NaTi2CAs (P4mm)

NaTi2CAs was modelled from KTi2CP (P4mm; itself a randomly generated crystal) by replacing K by Na, then replacing P by As.

Method
VASP relaxed the cell in PBEsol, with PBE PAW potentials (C, Na_pv, Ti_sv, As), a 520 eV cutoff, Gaussian smearing of 0.1 eV. A copy was also relaxed with the machine-learned potential MACE-MPA-0.

Computing times, on virtual CPUs of a shared server
Method | k-points | One run
PBEsol (VASP) | 9×9×6 | 2.2 min on 1 CPU
HSE06 (VASP) | 5×5×4 | 7.4 min on 8 CPUs
MACE-MPA-0 | n/a | under 1 s on 1 CPU
One run is the wall time to compute the 5-atom cell from scratch, at fixed geometry with those k-points, plus any analysis of its bands, orbitals and charges, which differs between methods.

The density of states is a broadened average over interpolated bands, and can be 20% or more from the value at the Fermi level itself. The orbitals' densities at the program's own Fermi level add up to more than the PBEsol density of states. Two such values in three are over 10% too low, and some by half. The formation energy's elemental references include diamond-cubic C.

Structure
The crystal is tetragonal (P4mm). Its primitive cell in extended XYZ format, in Å:
5
Lattice="4.0336 0 0 0 4.0336 0 0 0 5.8495" pbc="T T T"
C 2.017 2.017 2.01
As 0 0 4.073
Na 2.017 2.017 5.374
Ti 0 2.017 2.512
Ti 2.017 0 2.512

Properties
Property | Method and value
Formation energy (eV/atom) | PBEsol gives −0.336, MACE-MPA-0 gives −0.394
Volume per atom (Å³) | PBEsol gives 19.03, MACE-MPA-0 gives 19.90
Bulk modulus (GPa) | MACE-MPA-0 gives 59
Density of states at E_F (states/eV per atom) | PBEsol gives 0.44
Highest phonon at Γ (cm⁻¹) | PBEsol gives 595, MACE-MPA-0 gives 474

It has no band gap in PBEsol, and the states at the Fermi level are mainly Ti d. Local-orbital PBE in the program CP2K has no result, as it failed a test of convergence.

Stability
At 0 K, PBEsol finds no imaginary vibration at the zone centre.